Relaxed point defects in Zn2WO4 (C2/c)

Each is one defect in a periodic cell, named by the atoms that it adds and removes. Nearby atoms may have rearranged, and its site needn't be the most stable one. Unless it was free, the lattice is the bulk crystal's, which may come from another functional.

Rh in place of one W atom (O40RhW9Zn20, charge -2, atomic moments summing to 0.8 μB), loosely relaxed in r2SCAN:
70
Lattice="0.0965 -5.4507 -8.6601 0.0965 5.4507 -8.6601 9.9551 0 -4.3557" pbc="T T T"
O 6.038 0.576 -18.803
Zn 9.332 -1.302 -17.526
Zn 6.953 1.357 -17.232
O 5.033 -0.539 -16.641
W 3.656 1.125 -16.259
O 2.26 -0.535 -15.856
Zn 0.393 1.323 -15.306
Zn 8.314 1.328 -15.345
Zn 5.877 -1.323 -15.028
O 4.037 0.539 -14.487
O 3.996 -2.237 -14.412
O 7.917 3.219 -14.447
W 2.647 -1.107 -14.088
O 9.223 0.512 -13.88
O 9.185 -2.253 -13.801
O 5.228 3.216 -13.756
O 1.308 -2.226 -13.725
O 1.282 0.557 -13.708
Zn 7.301 -1.246 -13.183
Zn 8.837 -4.124 -12.87
Zn 4.882 1.263 -12.823
O 3.057 -0.521 -12.326
O 6.968 4.914 -12.313
O 6.929 -3.202 -12.243
O 3.007 2.237 -12.244
W 5.576 -4.324 -11.911
Rh 9.542 0.897 -11.932
W 1.642 1.118 -11.914
O 4.221 -3.204 -11.611
O 0.279 -0.538 -11.594
O 8.14 2.219 -11.642
O 0.316 2.274 -11.61
O 8.104 -0.582 -11.518
Zn 6.481 1.348 -11.108
Zn 2.28 -4.094 -10.941
Zn 8.007 3.976 -10.857
Zn 3.793 -1.292 -10.622
O 2.039 0.54 -10.169
O 9.9 -2.253 -10.069
O 1.921 -2.187 -10.103
O 5.911 3.217 -10.071
O 9.863 0.514 -9.987
W 0.533 -1.058 -9.759
W 8.599 -1.058 -9.754
W 4.565 4.326 -9.755
O 3.193 -4.874 -9.367
O 7.21 -2.185 -9.402
O 3.218 3.22 -9.44
O 7.092 0.538 -9.34
Zn 5.338 -1.29 -8.879
Zn 1.119 3.978 -8.651
Zn 2.649 1.351 -8.401
O 1.026 -0.582 -7.993
O 4.916 -3.208 -7.896
O 8.855 -0.538 -7.918
O 0.993 2.222 -7.866
O 8.818 2.275 -7.903
W 7.493 1.117 -7.597
O 2.207 -3.202 -7.266
O 6.129 2.236 -7.266
O 6.076 -0.521 -7.182
Zn 4.251 1.268 -6.687
Zn 9.753 -1.305 -6.339
Zn 1.833 -1.25 -6.329
O 7.851 0.553 -5.804
W 6.483 -1.11 -5.421
O 5.096 0.541 -5.022
Zn 3.249 -1.316 -4.479
Zn 0.822 1.332 -4.171
O 4.1 -0.537 -2.868

Rh in place of one W atom (O40RhW9Zn20, atomic moments summing to 0.9 μB), loosely relaxed in r2SCAN:
70
Lattice="0.0965 -5.4507 -8.6601 0.0965 5.4507 -8.6601 9.9551 0 -4.3557" pbc="T T T"
O 6.037 0.56 -18.815
Zn 9.344 -1.317 -17.507
Zn 6.954 1.349 -17.255
O 5.038 -0.535 -16.652
W 3.667 1.133 -16.26
O 2.25 -0.516 -15.841
Zn 0.418 1.327 -15.305
Zn 8.325 1.332 -15.338
Zn 5.852 -1.319 -15.024
O 4.044 0.527 -14.494
O 3.978 -2.253 -14.418
O 7.929 3.223 -14.443
W 2.641 -1.109 -14.081
O 9.174 -2.254 -13.784
O 9.209 0.517 -13.848
O 5.234 3.204 -13.753
O 1.285 -2.223 -13.728
O 1.268 0.553 -13.692
Zn 7.289 -1.247 -13.155
Zn 8.813 -4.122 -12.876
Zn 4.892 1.281 -12.856
O 3.062 -0.517 -12.332
O 6.972 4.93 -12.328
O 6.917 -3.198 -12.243
O 3.025 2.236 -12.249
W 5.559 -4.319 -11.911
Rh 9.539 0.94 -11.933
W 1.649 1.13 -11.915
O 4.199 -3.204 -11.607
O 0.257 -0.524 -11.573
O 8.158 2.245 -11.6
O 0.325 2.291 -11.593
O 8.116 -0.54 -11.509
Zn 6.483 1.355 -11.068
Zn 2.274 -4.106 -10.925
Zn 7.973 4.032 -10.86
Zn 3.783 -1.3 -10.631
O 2.044 0.525 -10.181
O 9.904 -2.253 -10.087
O 1.913 -2.2 -10.093
O 5.904 3.203 -10.086
O 9.869 0.518 -10.017
W 0.529 -1.071 -9.762
W 8.596 -1.07 -9.75
W 4.56 4.319 -9.755
O 3.182 -4.887 -9.354
O 7.207 -2.195 -9.416
O 3.203 3.215 -9.422
O 7.077 0.524 -9.33
Zn 5.343 -1.292 -8.876
Zn 1.17 4.025 -8.653
Zn 2.64 1.353 -8.445
O 1.007 -0.54 -8.003
O 4.932 -3.206 -7.904
O 8.87 -0.526 -7.937
O 0.971 2.243 -7.906
O 8.801 2.287 -7.918
W 7.476 1.128 -7.597
O 2.216 -3.191 -7.267
O 6.101 2.235 -7.264
O 6.061 -0.514 -7.176
Zn 4.236 1.279 -6.656
Zn 1.837 -1.246 -6.358
Zn 9.725 -1.319 -6.349
O 7.857 0.549 -5.821
W 6.48 -1.109 -5.427
O 5.081 0.528 -5.016
Zn 3.26 -1.311 -4.482
Zn 0.8 1.336 -4.174
O 4.085 -0.532 -2.859
